Relaxed structures: P-3m1 Tm2O2S(0001) on Pmn21 Ag3PS4(010)

4 cells of Tm2O2S(0001) on 1 of Ag3PS4(010), with [1-100] along [001]; the film is strained by +2.0% and +1.1% in the plane and −1.2% along its normal. The learned potential PET-MAD placed the film on the substrate, for up to three pairs of terminations. DFT then relaxed up to 6 Å on each side of the interface, with the rest of the substrate held and the rest of the film rigid, and the same atoms of each slab alone.

The interface (24 Ag, 24 O, 8 P, 44 S and 24 Tm atoms), relaxed in r2SCAN+rVV10:
124
Lattice="6.4887 0 0 0 7.5571 0 0 0 60.48" pbc="T T F"
S 6.057 2.116 7.407
S 6.057 5.45 7.414
Ag 3.854 1.743 8.386
P 0.174 3.782 8.45
S 2.227 3.775 8.45
Ag 3.85 5.804 8.396
Ag 6.319 0.006 8.869
S 2.489 0 9.459
S 5.776 3.778 10.344
Ag 3.12 3.776 10.845
P 3.419 0 11.305
S 5.467 7.554 11.283
Ag 0.328 2.185 11.956
Ag 0.328 5.371 11.957
S 2.776 1.675 12.314
S 2.776 5.882 12.314
S 6.021 2.103 14.442
S 6.021 5.454 14.442
Ag 3.581 1.687 14.76
Ag 3.581 5.87 14.76
P 0.167 3.778 15.467
S 2.207 3.778 15.484
Ag 6.468 0 15.802
S 2.545 0 16.282
S 5.789 3.778 17.329
Ag 3.223 3.778 17.808
P 3.411 0 18.144
S 5.451 0 18.126
Ag 0.337 2.092 18.85
Ag 0.337 5.465 18.85
S 2.776 1.675 19.168
S 2.776 5.882 19.168
S 6.021 2.103 21.297
S 6.021 5.454 21.297
Ag 3.581 1.687 21.615
Ag 3.581 5.87 21.615
P 0.167 3.778 22.321
S 2.207 3.778 22.339
Ag 6.468 0 22.657
S 2.545 0 23.137
S 5.789 3.778 24.183
Ag 3.223 3.778 24.663
P 3.411 0 24.998
S 5.451 0 24.981
Ag 0.337 2.092 25.705
Ag 0.337 5.465 25.705
S 2.776 1.675 26.023
S 2.776 5.882 26.023
S 6.021 2.103 28.151
S 6.021 5.454 28.151
Ag 3.597 1.624 28.481
Ag 3.597 5.93 28.48
S 2.217 3.778 29.077
P 0.182 3.778 29.17
Ag 6.375 0 29.569
S 2.506 7.555 29.999
S 5.797 3.776 31.05
Ag 3.246 3.773 31.359
P 3.349 7.553 31.881
S 5.411 7.553 31.94
Ag 0.195 2.175 32.719
Ag 0.195 5.375 32.72
S 2.72 1.747 32.769
S 2.72 5.801 32.768
O 0.244 1.906 35.027
O 0.244 5.638 35.028
O 3.578 3.772 35.131
O 3.602 7.55 35.2
Tm 2.52 1.877 35.593
Tm 2.52 5.667 35.592
Tm 5.697 7.55 35.643
Tm 5.683 3.772 35.693
S 1.387 3.771 37.441
S 1.371 7.55 37.43
S 4.636 1.883 37.474
S 4.636 5.66 37.474
Tm 0.302 1.883 39.274
Tm 3.544 3.771 39.277
Tm 0.302 5.66 39.274
Tm 3.544 7.55 39.276
O 2.467 1.88 39.822
O 5.714 3.771 39.827
O 2.467 5.662 39.822
O 5.713 7.55 39.825
O 0.295 1.882 41.486
O 3.539 3.771 41.486
O 0.295 5.661 41.486
O 3.539 7.55 41.486
Tm 2.462 1.882 42.032
Tm 5.706 3.771 42.032
Tm 2.462 5.66 42.032
Tm 5.706 7.55 42.032
S 4.626 1.881 43.849
S 1.381 3.77 43.849
S 4.626 5.659 43.849
S 1.381 7.549 43.849
Tm 0.3 1.881 45.667
Tm 3.545 3.77 45.667
Tm 0.3 5.659 45.667
Tm 3.545 7.549 45.667
O 2.468 1.881 46.214
O 5.712 3.77 46.214
O 2.468 5.66 46.214
O 5.712 7.549 46.214
O 0.295 1.882 47.884
O 3.539 3.771 47.884
O 0.295 5.661 47.884
O 3.539 7.55 47.884
Tm 2.466 1.881 48.484
Tm 5.71 3.77 48.484
Tm 2.466 5.659 48.484
Tm 5.71 7.549 48.484
S 4.628 1.881 50.361
S 1.383 3.77 50.361
S 4.628 5.659 50.361
S 1.383 7.548 50.361
Tm 0.3 1.879 52.245
Tm 3.544 3.768 52.245
Tm 0.3 5.657 52.245
Tm 3.544 7.547 52.245
O 2.465 1.879 52.844
O 5.709 3.769 52.844
O 2.465 5.658 52.844
O 5.709 7.547 52.844

The strained slab of P-3m1 Tm2O2S(0001) alone (24 O, 12 S and 24 Tm atoms), relaxed in r2SCAN+rVV10:
60
Lattice="6.4887 0 0 0 7.5571 0 0 0 32" pbc="T T F"
O 0.279 1.878 7.224
O 3.523 3.768 7.224
O 0.279 5.657 7.224
O 3.523 7.546 7.224
Tm 2.443 1.879 7.791
Tm 5.687 3.768 7.791
Tm 2.443 5.657 7.791
Tm 5.687 7.546 7.791
S 4.604 1.878 9.616
S 1.36 3.768 9.616
S 4.604 5.657 9.616
S 1.36 7.546 9.616
Tm 0.276 1.878 11.441
Tm 3.521 3.768 11.441
Tm 0.276 5.657 11.441
Tm 3.521 7.546 11.441
O 2.444 1.878 11.99
O 5.689 3.768 11.99
O 2.444 5.657 11.99
O 5.689 7.546 11.99
O 0.272 1.879 13.658
O 3.516 3.768 13.658
O 0.272 5.657 13.658
O 3.516 7.546 13.658
Tm 2.438 1.878 14.205
Tm 5.683 3.768 14.205
Tm 2.438 5.657 14.205
Tm 5.683 7.546 14.205
S 4.602 1.878 16.022
S 1.358 3.767 16.022
S 4.602 5.656 16.022
S 1.358 7.545 16.022
Tm 0.277 1.877 17.84
Tm 3.521 3.767 17.84
Tm 0.277 5.656 17.84
Tm 3.521 7.545 17.84
O 2.444 1.878 18.386
O 5.689 3.767 18.386
O 2.444 5.656 18.386
O 5.689 7.546 18.386
O 0.272 1.879 20.057
O 3.516 3.768 20.057
O 0.272 5.657 20.057
O 3.516 7.546 20.057
Tm 2.442 1.877 20.657
Tm 5.686 3.767 20.657
Tm 2.442 5.656 20.657
Tm 5.686 7.545 20.657
S 4.604 1.877 22.534
S 1.36 3.767 22.534
S 4.604 5.656 22.534
S 1.36 7.545 22.534
Tm 0.276 1.875 24.418
Tm 3.521 3.765 24.418
Tm 0.276 5.654 24.418
Tm 3.521 7.543 24.418
O 2.441 1.876 25.017
O 5.686 3.765 25.017
O 2.441 5.655 25.017
O 5.686 7.544 25.017
